Relaxed structures: amorphous Al0.6Zn0.4O0.95N0.24 on GaN

The learned potential PET-MAD made the insulator by melting and quenching. DFT then relaxed each cell, the stacks only partly.

A periodic stack with two interfaces, and hydrogen caps where the channel is cut (Al39Ga120H18N137O68Zn26), relaxed in r2SCAN:
408
Lattice="9.5674 5.5237 0 -9.5674 5.5237 0 0 0 48.2152" pbc="T T T"
Ga 3.2 5.567 0.012
Ga -4.736 8.295 0.009
Ga 1.656 2.764 0.124
Ga -6.316 5.514 0.057
Ga 0.012 5.481 0.069
Ga 1.61 8.277 0.055
Ga 0.04 11.01 0.066
N 4.825 4.643 0.546
N 0.009 1.841 0.578
N -4.728 4.598 0.649
N -1.596 4.58 0.644
N 0.021 7.34 0.639
N 6.379 7.348 0.619
N -3.152 7.379 0.627
N -1.574 10.113 0.638
N -7.932 4.598 0.657
N 1.645 4.61 0.696
N -6.323 7.364 0.697
N 3.194 7.378 0.668
Ga -0.007 1.844 2.589
Ga -7.964 4.603 2.613
Ga -4.768 4.601 2.582
Ga -1.605 4.599 2.588
Ga 1.603 4.611 2.625
Ga 4.795 4.613 2.553
Ga 7.963 4.599 2.584
Ga -6.363 7.363 2.624
Ga -3.183 7.361 2.578
Ga -0.001 7.364 2.598
Ga 3.193 7.369 2.609
Ga 6.374 7.359 2.57
N 0 0 3.237
N -4.784 2.762 3.237
N -1.595 2.762 3.237
N 1.595 2.762 3.237
N 4.784 2.762 3.237
N -6.378 5.524 3.237
N -3.189 5.524 3.237
N 0 5.524 3.237
N 3.189 5.524 3.237
N 6.378 5.524 3.237
N -1.595 8.286 3.237
N 1.595 8.286 3.237
Ga 0 0 5.194
Ga -4.784 2.762 5.194
Ga -1.595 2.762 5.194
Ga 1.595 2.762 5.194
Ga 4.784 2.762 5.194
Ga -6.378 5.524 5.194
Ga -3.189 5.524 5.194
Ga 0 5.524 5.194
Ga 3.189 5.524 5.194
Ga 6.378 5.524 5.194
Ga -1.595 8.286 5.194
Ga 1.595 8.286 5.194
N -3.189 1.841 5.835
N 0 1.841 5.835
N 3.189 1.841 5.835
N -7.973 4.603 5.835
N -4.784 4.603 5.835
N -1.595 4.603 5.835
N 1.595 4.603 5.835
N 4.784 4.603 5.835
N 7.973 4.603 5.835
N -3.189 7.365 5.835
N 0 7.365 5.835
N 3.189 7.365 5.835
Ga -3.189 1.841 7.792
Ga 0 1.841 7.792
Ga 3.189 1.841 7.792
Ga -7.973 4.603 7.792
Ga -4.784 4.603 7.792
Ga -1.595 4.603 7.792
Ga 1.595 4.603 7.792
Ga 4.784 4.603 7.792
Ga 7.973 4.603 7.792
Ga -3.189 7.365 7.792
Ga 0 7.365 7.792
Ga 3.189 7.365 7.792
N 0 0 8.432
N -4.784 2.762 8.432
N -1.595 2.762 8.432
N 1.595 2.762 8.432
N 4.784 2.762 8.432
N -6.378 5.524 8.432
N -3.189 5.524 8.432
N 0 5.524 8.432
N 3.189 5.524 8.432
N 6.378 5.524 8.432
N -1.595 8.286 8.432
N 1.595 8.286 8.432
Ga 0 0 10.389
Ga -4.784 2.762 10.389
Ga -1.595 2.762 10.389
Ga 1.595 2.762 10.389
Ga 4.784 2.762 10.389
Ga -6.378 5.524 10.389
Ga -3.189 5.524 10.389
Ga 0 5.524 10.389
Ga 3.189 5.524 10.389
Ga 6.378 5.524 10.389
Ga -1.595 8.286 10.389
Ga 1.595 8.286 10.389
N -3.189 1.841 11.029
N 0 1.841 11.029
N 3.189 1.841 11.029
N -7.973 4.603 11.029
N -4.784 4.603 11.029
N -1.595 4.603 11.029
N 1.595 4.603 11.029
N 4.784 4.603 11.029
N 7.973 4.603 11.029
N -3.189 7.365 11.029
N 0 7.365 11.029
N 3.189 7.365 11.029
H -3.189 1.841 12.049
H 0 1.841 12.049
H 3.189 1.841 12.049
H -7.973 4.603 12.049
H -1.595 4.603 12.049
H 4.784 4.603 12.049
H -3.189 7.365 12.049
H 0 7.365 12.049
H 3.189 7.365 12.049
H -3.189 1.841 16.009
H 0 1.841 16.009
H 3.189 1.841 16.009
H -7.973 4.603 16.009
H -1.595 4.603 16.009
H 4.784 4.603 16.009
H -3.189 7.365 16.009
H 0 7.365 16.009
H 3.189 7.365 16.009
N -3.189 1.841 17.029
N 0 1.841 17.029
N 3.189 1.841 17.029
N -7.973 4.603 17.029
N -4.784 4.603 17.029
N -1.595 4.603 17.029
N 1.595 4.603 17.029
N 4.784 4.603 17.029
N 7.973 4.603 17.029
N -3.189 7.365 17.029
N 0 7.365 17.029
N 3.189 7.365 17.029
Ga 0 0 17.669
Ga -4.784 2.762 17.669
Ga -1.595 2.762 17.669
Ga 1.595 2.762 17.669
Ga 4.784 2.762 17.669
Ga -6.378 5.524 17.669
Ga -3.189 5.524 17.669
Ga 0 5.524 17.669
Ga 3.189 5.524 17.669
Ga 6.378 5.524 17.669
Ga -1.595 8.286 17.669
Ga 1.595 8.286 17.669
N 0 0 19.626
N -4.784 2.762 19.626
N -1.595 2.762 19.626
N 1.595 2.762 19.626
N 4.784 2.762 19.626
N -6.378 5.524 19.626
N -3.189 5.524 19.626
N 0 5.524 19.626
N 3.189 5.524 19.626
N 6.378 5.524 19.626
N -1.595 8.286 19.626
N 1.595 8.286 19.626
Ga -3.189 1.841 20.266
Ga 0 1.841 20.266
Ga 3.189 1.841 20.266
Ga -7.973 4.603 20.266
Ga -4.784 4.603 20.266
Ga -1.595 4.603 20.266
Ga 1.595 4.603 20.266
Ga 4.784 4.603 20.266
Ga 7.973 4.603 20.266
Ga -3.189 7.365 20.266
Ga 0 7.365 20.266
Ga 3.189 7.365 20.266
N -3.189 1.841 22.223
N 0 1.841 22.223
N 3.189 1.841 22.223
N -7.973 4.603 22.223
N -4.784 4.603 22.223
N -1.595 4.603 22.223
N 1.595 4.603 22.223
N 4.784 4.603 22.223
N 7.973 4.603 22.223
N -3.189 7.365 22.223
N 0 7.365 22.223
N 3.189 7.365 22.223
Ga 0 0 22.863
Ga -4.784 2.762 22.863
Ga -1.595 2.762 22.863
Ga 1.595 2.762 22.863
Ga 4.784 2.762 22.863
Ga -6.378 5.524 22.863
Ga -3.189 5.524 22.863
Ga 0 5.524 22.863
Ga 3.189 5.524 22.863
Ga 6.378 5.524 22.863
Ga -1.595 8.286 22.863
Ga 1.595 8.286 22.863
N 0 0 24.82
N -4.784 2.762 24.82
N -1.595 2.762 24.82
N 1.595 2.762 24.82
N 4.784 2.762 24.82
N -6.378 5.524 24.82
N -3.189 5.524 24.82
N 0 5.524 24.82
N 3.189 5.524 24.82
N 6.378 5.524 24.82
N -1.595 8.286 24.82
N 1.595 8.286 24.82
Ga -7.979 4.609 25.431
Ga -0.002 7.357 25.439
Ga 3.197 7.359 25.43
Ga 0.002 1.832 25.487
Ga 3.18 1.851 25.526
Ga -4.78 4.612 25.477
Ga -1.608 4.609 25.504
Ga 1.587 4.609 25.508
Ga 4.777 4.603 25.467
Ga 7.971 4.612 25.467
Ga -3.193 7.361 25.474
Ga 6.375 7.364 25.452
N 1.558 10.115 27.33
N -0.028 1.808 27.442
N -4.794 4.625 27.423
N 4.745 4.609 27.407
N 7.921 4.631 27.412
N -3.196 7.365 27.414
N -0.007 7.356 27.363
N 3.216 7.361 27.354
N 6.347 7.366 27.401
N 3.142 1.878 27.546
N -1.661 4.601 27.484
N 1.544 4.639 27.481
Ga 1.619 8.275 27.88
Ga -1.62 2.737 28.025
Ga -4.803 2.793 27.995
Ga 6.325 5.528 28.016
Ga -1.592 8.299 27.975
Ga 4.805 2.775 28.1
Ga -6.441 5.481 28.065
Ga -0.091 5.564 28.125
Ga 3.177 5.555 28.096
Ga -0.006 10.99 28.13
Ga 1.484 2.801 28.155
Ga -3.252 5.559 28.188
O 1.748 8.075 29.735
O -6.589 5.116 29.818
O -1.283 8.331 29.789
O -1.851 2.442 29.883
O 5.256 3.121 29.874
O 4.768 8.115 29.897
O 0.878 3.074 29.959
O -0.23 5.598 29.964
N 3.282 5.652 30.023
O 6.138 5.689 29.983
O -3.464 5.853 30.009
N 0.095 10.671 29.986
Al 0.327 8.863 30.436
Zn 1.59 4.878 30.528
Al 6.218 7.399 30.622
Al 3.207 7.509 30.606
Al 4.705 4.6 30.651
Zn 7.927 4.921 30.802
Zn -5.211 5.914 30.829
Zn -8.037 6.283 30.763
Zn -2.822 7.588 30.795
Al -0.543 2.796 31.051
O 3.08 1.907 31.246
Al -0.819 5.632 31.657
O 0.009 1.535 32.118
O -1.326 4.01 32.083
O 0.37 8.323 32.064
O 0.881 5.632 32.328
O 4.487 4.467 32.369
O -1.829 6.863 32.365
O 6.36 7.355 32.358
N 3.208 7.85 32.433
N -2.237 9.668 32.424
O -5.985 5.466 32.867
Al -6.205 7.271 32.94
Al 1.475 7.262 33.119
Zn 4.243 6.3 33.227
Zn 7.3 5.911 33.267
Al -1.14 8.325 33.258
Al -5.867 3.828 33.489
Zn 1.83 4.338 33.518
Zn -2.644 3.412 33.604
Al 5.825 3.703 33.561
Al 0.423 1.542 33.828
O -4.699 7.684 33.798
N 2.051 2.515 34.035
O 2.399 6.039 34.236
O 5.597 5.349 34.431
O -9.155 5.432 34.407
O 0.34 7.994 34.397
O -1.003 2.408 34.57
N -4.288 3.976 34.601
O -2.346 8.578 34.678
Zn -4.578 5.951 34.822
O 2.691 9.156 35.029
Al 0.939 9.493 35.181
Al 2.808 2.609 35.772
Zn 2.157 6.246 36.047
Al -5.37 3.256 36.06
Al 4.99 5.429 36.082
Al -0.624 2.954 36.191
Zn -1.756 9.46 36.196
O 3.748 4.1 36.302
O 4.23 7.009 36.271
O -5.925 6.677 36.356
O 1.215 2.686 36.63
O -1.042 4.459 36.836
O 0.116 9.513 36.774
O 6.499 5.188 36.983
O -0.973 1.687 37.425
O -5.666 4.107 37.55
N 1.488 5.785 37.692
Al -6.191 5.736 37.884
Zn 2.788 4.402 38.07
Al 7.381 6.173 38.142
Al 0.661 1.931 38.159
Al -0.136 5.034 38.198
Al 0.42 9.955 38.491
N -7.976 5.941 38.645
Zn 1.884 7.358 38.724
O 8.376 5.005 39.011
O 0.438 3.444 39.118
O -5.188 6.349 39.272
O -0.852 6.05 39.413
O 6.434 6.801 39.424
O 3.533 6.654 39.482
N 0.831 8.622 39.648
N 3.176 3.615 39.835
Al 4.998 7.259 40.197
Al -0.443 7.498 40.166
Al -5.074 7.92 40.164
O -3.417 8.566 40.401
Zn 7.168 4.714 40.471
Zn -4.527 5.009 40.478
Al 1.383 3.442 40.635
Al 3.248 5.32 40.606
Zn -7.965 5.929 40.656
O -4.738 3.175 41.209
O -2.974 5.668 41.51
O 4.739 5.977 41.5
N 0.749 1.962 41.609
N 1.681 5.116 41.562
O -1.241 7.931 41.67
O -4.942 7.275 41.826
Al -3.113 7.43 41.846
O -7.06 4.851 41.986
O -1.982 2.935 42.199
N 7.578 5.324 42.346
Al -0.97 1.543 42.405
Al -2.623 4.442 42.688
Zn 0.227 5.138 42.762
Al 5.816 5.678 42.875
Zn -5.806 5.965 42.891
Zn 1.782 8.918 42.913
Al -1.387 9.171 42.948
Al 4.573 8.339 42.976
Zn 2.885 5.534 43.257
Zn 1.425 2.328 43.41
O -4.33 4.39 43.584
O -2.763 8.184 43.624
O -1.377 5.187 43.731
N 2.989 7.612 43.724
O 4.65 4.749 43.796
O 5.78 7.237 43.82
O 0.058 9.153 43.962
O -0.433 1.43 44.126
O 1.521 4.28 44.155
O -6.566 7.141 44.179
Zn -2.603 7.102 45.212
Zn 5.587 4.204 45.32
Zn -1.498 4.522 45.549
Al -1.126 0.881 45.59
Zn -4.647 4.608 45.611
Al 6.018 7.331 45.572
Al 2.996 7.513 45.577
Al 0.099 9.123 45.703
Al 1.65 4.517 45.836
Al -6.229 7.36 45.815
N 6.684 5.668 46.109
N -3.034 5.531 46.226
O -1.838 2.517 46.252
O 2.831 5.8 46.341
N 4.593 8.214 46.288
O -4.756 8.252 46.342
O -1.328 8.29 46.34
O 1.577 8.352 46.36
O 0.004 10.809 46.397
O 2.057 2.912 46.517
O 0.124 5.016 46.509
O -6.146 5.725 46.463
Ga 6.462 5.532 48.053
Ga -3.157 5.551 48.098
Ga -4.791 2.772 48.187
Ga -1.626 2.762 48.201
Ga -1.564 8.27 48.188

A periodic stack with two interfaces, and hydrogen caps where the channel is cut (Al39Ga120H18N137O68Zn26), relaxed in r2SCAN:
408
Lattice="9.5674 5.5237 0 -9.5674 5.5237 0 0 0 48.4385" pbc="T T T"
Ga -1.616 2.763 0.017
Ga 1.56 8.333 0.038
Ga -0.026 0.032 0.059
Ga -6.399 5.557 0.136
Ga -1.649 8.303 0.137
Ga 4.719 8.304 0.102
N 3.168 1.891 0.637
N -1.605 4.615 0.64
N 1.602 4.629 0.62
N 4.74 4.614 0.558
N 7.924 4.647 0.647
N -3.256 7.381 0.635
N 6.334 7.376 0.603
N -0.025 1.864 0.69
N -7.998 4.636 0.669
N -4.793 4.628 0.674
N -0.02 7.396 0.689
N 3.13 7.372 0.66
Ga 4.775 4.601 2.542
Ga 0 1.849 2.61
Ga 3.189 1.859 2.586
Ga -4.776 4.609 2.609
Ga -1.596 4.606 2.579
Ga 1.599 4.608 2.571
Ga 7.963 4.615 2.596
Ga -3.21 7.362 2.586
Ga 0.001 7.363 2.614
Ga 3.176 7.357 2.603
Ga 6.378 7.362 2.579
Ga 1.589 10.128 2.617
N 0 0 3.237
N -4.784 2.762 3.237
N -1.595 2.762 3.237
N 1.595 2.762 3.237
N 4.784 2.762 3.237
N -6.378 5.524 3.237
N -3.189 5.524 3.237
N 0 5.524 3.237
N 3.189 5.524 3.237
N 6.378 5.524 3.237
N -1.595 8.286 3.237
N 1.595 8.286 3.237
Ga 0 0 5.194
Ga -4.784 2.762 5.194
Ga -1.595 2.762 5.194
Ga 1.595 2.762 5.194
Ga 4.784 2.762 5.194
Ga -6.378 5.524 5.194
Ga -3.189 5.524 5.194
Ga 0 5.524 5.194
Ga 3.189 5.524 5.194
Ga 6.378 5.524 5.194
Ga -1.595 8.286 5.194
Ga 1.595 8.286 5.194
N -3.189 1.841 5.835
N 0 1.841 5.835
N 3.189 1.841 5.835
N -7.973 4.603 5.835
N -4.784 4.603 5.835
N -1.595 4.603 5.835
N 1.595 4.603 5.835
N 4.784 4.603 5.835
N 7.973 4.603 5.835
N -3.189 7.365 5.835
N 0 7.365 5.835
N 3.189 7.365 5.835
Ga -3.189 1.841 7.792
Ga 0 1.841 7.792
Ga 3.189 1.841 7.792
Ga -7.973 4.603 7.792
Ga -4.784 4.603 7.792
Ga -1.595 4.603 7.792
Ga 1.595 4.603 7.792
Ga 4.784 4.603 7.792
Ga 7.973 4.603 7.792
Ga -3.189 7.365 7.792
Ga 0 7.365 7.792
Ga 3.189 7.365 7.792
N 0 0 8.432
N -4.784 2.762 8.432
N -1.595 2.762 8.432
N 1.595 2.762 8.432
N 4.784 2.762 8.432
N -6.378 5.524 8.432
N -3.189 5.524 8.432
N 0 5.524 8.432
N 3.189 5.524 8.432
N 6.378 5.524 8.432
N -1.595 8.286 8.432
N 1.595 8.286 8.432
Ga 0 0 10.389
Ga -4.784 2.762 10.389
Ga -1.595 2.762 10.389
Ga 1.595 2.762 10.389
Ga 4.784 2.762 10.389
Ga -6.378 5.524 10.389
Ga -3.189 5.524 10.389
Ga 0 5.524 10.389
Ga 3.189 5.524 10.389
Ga 6.378 5.524 10.389
Ga -1.595 8.286 10.389
Ga 1.595 8.286 10.389
N -3.189 1.841 11.029
N 0 1.841 11.029
N 3.189 1.841 11.029
N -7.973 4.603 11.029
N -4.784 4.603 11.029
N -1.595 4.603 11.029
N 1.595 4.603 11.029
N 4.784 4.603 11.029
N 7.973 4.603 11.029
N -3.189 7.365 11.029
N 0 7.365 11.029
N 3.189 7.365 11.029
H -3.189 1.841 12.049
H 0 1.841 12.049
H 3.189 1.841 12.049
H -7.973 4.603 12.049
H -1.595 4.603 12.049
H 4.784 4.603 12.049
H -3.189 7.365 12.049
H 0 7.365 12.049
H 3.189 7.365 12.049
H -3.189 1.841 16.009
H 0 1.841 16.009
H 3.189 1.841 16.009
H -7.973 4.603 16.009
H -1.595 4.603 16.009
H 4.784 4.603 16.009
H -3.189 7.365 16.009
H 0 7.365 16.009
H 3.189 7.365 16.009
N -3.189 1.841 17.029
N 0 1.841 17.029
N 3.189 1.841 17.029
N -7.973 4.603 17.029
N -4.784 4.603 17.029
N -1.595 4.603 17.029
N 1.595 4.603 17.029
N 4.784 4.603 17.029
N 7.973 4.603 17.029
N -3.189 7.365 17.029
N 0 7.365 17.029
N 3.189 7.365 17.029
Ga 0 0 17.669
Ga -4.784 2.762 17.669
Ga -1.595 2.762 17.669
Ga 1.595 2.762 17.669
Ga 4.784 2.762 17.669
Ga -6.378 5.524 17.669
Ga -3.189 5.524 17.669
Ga 0 5.524 17.669
Ga 3.189 5.524 17.669
Ga 6.378 5.524 17.669
Ga -1.595 8.286 17.669
Ga 1.595 8.286 17.669
N 0 0 19.626
N -4.784 2.762 19.626
N -1.595 2.762 19.626
N 1.595 2.762 19.626
N 4.784 2.762 19.626
N -6.378 5.524 19.626
N -3.189 5.524 19.626
N 0 5.524 19.626
N 3.189 5.524 19.626
N 6.378 5.524 19.626
N -1.595 8.286 19.626
N 1.595 8.286 19.626
Ga -3.189 1.841 20.266
Ga 0 1.841 20.266
Ga 3.189 1.841 20.266
Ga -7.973 4.603 20.266
Ga -4.784 4.603 20.266
Ga -1.595 4.603 20.266
Ga 1.595 4.603 20.266
Ga 4.784 4.603 20.266
Ga 7.973 4.603 20.266
Ga -3.189 7.365 20.266
Ga 0 7.365 20.266
Ga 3.189 7.365 20.266
N -3.189 1.841 22.223
N 0 1.841 22.223
N 3.189 1.841 22.223
N -7.973 4.603 22.223
N -4.784 4.603 22.223
N -1.595 4.603 22.223
N 1.595 4.603 22.223
N 4.784 4.603 22.223
N 7.973 4.603 22.223
N -3.189 7.365 22.223
N 0 7.365 22.223
N 3.189 7.365 22.223
Ga 0 0 22.863
Ga -4.784 2.762 22.863
Ga -1.595 2.762 22.863
Ga 1.595 2.762 22.863
Ga 4.784 2.762 22.863
Ga -6.378 5.524 22.863
Ga -3.189 5.524 22.863
Ga 0 5.524 22.863
Ga 3.189 5.524 22.863
Ga 6.378 5.524 22.863
Ga -1.595 8.286 22.863
Ga 1.595 8.286 22.863
N 0 0 24.82
N -4.784 2.762 24.82
N -1.595 2.762 24.82
N 1.595 2.762 24.82
N 4.784 2.762 24.82
N -6.378 5.524 24.82
N -3.189 5.524 24.82
N 0 5.524 24.82
N 3.189 5.524 24.82
N 6.378 5.524 24.82
N -1.595 8.286 24.82
N 1.595 8.286 24.82
Ga -4.783 4.605 25.448
Ga -1.587 4.604 25.439
Ga -6.361 7.361 25.442
Ga 6.377 7.358 25.448
Ga 0.008 1.836 25.451
Ga -7.971 4.601 25.47
Ga 1.6 4.607 25.462
Ga 4.785 4.608 25.517
Ga 7.965 4.608 25.475
Ga -3.185 7.363 25.452
Ga 0.004 7.356 25.476
Ga 3.191 7.364 25.494
N -3.149 1.826 27.368
N 0.063 1.814 27.43
N -7.96 4.6 27.43
N -4.772 4.613 27.371
N -1.561 4.569 27.363
N 1.633 4.571 27.401
N 7.971 4.609 27.429
N -6.302 7.346 27.372
N -3.145 7.343 27.388
N 0.018 7.316 27.425
N 4.798 4.612 27.526
N 3.208 7.357 27.467
Ga -1.546 2.742 27.951
Ga 1.687 2.719 27.969
Ga -6.345 5.525 28.029
Ga -3.158 5.496 27.984
Ga -1.571 8.264 28.012
Ga 0.016 11.026 28.042
Ga -4.718 2.773 28.063
Ga 0.006 5.463 28.097
Ga 3.166 5.524 28.113
Ga -4.717 8.239 28.104
Ga 1.587 8.27 28.099
Ga 6.403 5.581 28.166
O -1.601 2.597 29.83
O 2.057 2.702 29.836
O -2.864 5.351 29.802
N -4.525 3.006 29.898
O 0.168 5.101 29.868
O -6.369 5.665 29.905
O -1.535 8.355 29.879
O 9.333 5.419 29.969
N -4.57 8.018 30.014
N 1.475 8.423 30.003
O 2.767 5.528 30.058
N 6.46 5.745 30.156
Al -2.916 3.716 30.427
Zn -6.247 3.762 30.422
Zn 5.814 4.067 30.479
Al 1.506 4.232 30.508
Al -0.126 9.207 30.541
Al -6.142 7.267 30.628
Al -1.481 1.009 30.651
Zn -2.889 7.061 30.734
Al 2.018 6.932 30.949
Zn 5.075 6.899 31.057
O 3.384 7.582 31.834
O -2.81 3.528 32.152
O 1.49 3.84 32.21
O -0.319 9.196 32.291
O -1.168 1.396 32.395
O 0.97 6.536 32.359
O -6.012 7.268 32.374
O -2.64 6.602 32.556
Zn -3.662 5.099 32.969
O 5.639 6.566 33.099
Al -2.6 2.175 33.278
Al 0.478 7.971 33.287
Zn 0.498 2.447 33.37
Al 1.221 5.114 33.443
Zn 3.537 8.648 33.377
Zn -0.215 10.815 33.353
Zn 3.312 3.312 33.633
O -8.159 6.265 33.716
Al -6.327 6.231 33.822
O 2.988 5.21 33.918
N -5.17 4.751 34.022
O 1.73 8.861 34.068
Zn -2.393 7.125 34.303
Al 4.481 6.146 34.372
N 0.158 4.047 34.55
O -0.304 7.195 34.608
O -2.776 3.112 34.811
O 8.131 5.63 34.874
N 3.473 2.071 35.146
N 3.888 7.648 35.301
Al -4.516 3.613 35.517
Al -1.442 4.158 35.51
O 5.229 5.024 35.539
N -2.516 8.393 35.747
Al 6.907 4.697 35.811
Al 2.153 8.832 35.82
O -2.407 5.625 35.873
Zn 1.301 3.323 36.047
Al -0.678 8.156 36.023
Zn -4.584 8.332 36.069
O 0.417 9.549 36.159
Al 9.264 5.644 36.269
O -6.466 4.684 36.407
Zn -7.153 6.502 36.403
Zn 3.034 6.21 36.513
N 0.642 1.547 36.831
O -1.147 3.508 37.149
O 2.404 4.524 37.142
O 1.842 7.627 37.093
O -4.065 3.797 37.278
O 7.855 5.082 37.337
Al -2.523 6.748 37.328
O -0.798 7.239 37.519
O -3.953 7.718 37.919
Zn -5.465 4.841 38.053
Al -2.533 3.946 38.166
Al -0.319 2.24 38.322
Al 0.746 7.3 38.412
O -2.507 5.593 38.735
Al 2.116 4.419 38.902
Al -1.194 10.11 38.976
O -1.987 2.767 39.346
O 1.028 3.002 39.288
O 1.414 5.974 39.32
O -0.354 0.628 39.351
N 0.231 8.878 39.41
N -6.36 5.595 39.534
Al -4.267 8.393 39.532
O 3.649 3.588 39.583
Zn -7.99 4.658 39.599
O 6.754 4.093 39.823
Zn 2.611 1.906 39.928
Zn -2.38 6.046 40.657
O -4.216 7.01 40.703
Al -5.072 5.403 40.922
Zn -0.126 7.85 40.921
Zn -0.041 1.781 41.009
Zn 6.799 5.505 41.032
Al -2.329 3.085 41.087
O -3.635 4.318 41.089
O -0.784 3.722 41.658
N -2.095 1.431 41.893
N -0.973 6.595 41.926
O 1.814 1.764 41.988
O -6.239 4.727 42.098
O 0.186 10.78 42.155
Al -7.712 5.528 42.701
Al -0.461 4.969 42.842
Al -0.961 0.672 43.168
Zn -5.438 3.372 43.385
Zn -1.609 7.669 43.408
Al 1.576 2.737 43.491
O 1.07 4.412 43.665
O 0.078 1.841 44.136
O 4.981 4.487 44.071
O -1.708 5.124 44.105
O -3.386 7.415 44.176
O 3.143 2.262 44.295
O 7.621 5.318 44.263
O -4.682 4.796 44.407
O -7.813 5.14 44.387
O 2.686 8.036 44.392
O 5.119 7.211 44.481
O -0.141 8.242 44.53
Al 4.83 2.932 44.668
Al -3.237 5.746 44.693
Al 5.954 5.712 44.767
Al 1.403 9.085 44.94
Al 3.718 7.209 45.556
Zn 1.512 4.663 45.762
Al -0.039 1.792 45.94
Al 2.958 1.714 45.997
Zn -1.468 4.525 46.048
Zn -1.527 10.035 45.983
Al -4.926 4.574 46.137
Al -0.191 7.424 46.123
O 4.477 2.601 46.446
N 1.495 2.683 46.506
N -3.283 5.293 46.52
O 6.308 5.422 46.521
N 0.022 5.682 46.542
O 3.101 5.809 46.462
O -0.114 0.169 46.649
O -1.412 2.676 46.599
O 1.227 8.434 46.637
O -6.265 5.63 46.689
O -1.606 8.265 46.737
O 4.266 8.48 46.723
Ga 4.758 2.777 48.324
Ga 6.324 5.544 48.348
Ga 3.158 5.568 48.339
Ga 1.543 2.794 48.42
Ga -3.185 5.555 48.369
Ga 0.002 5.552 48.433
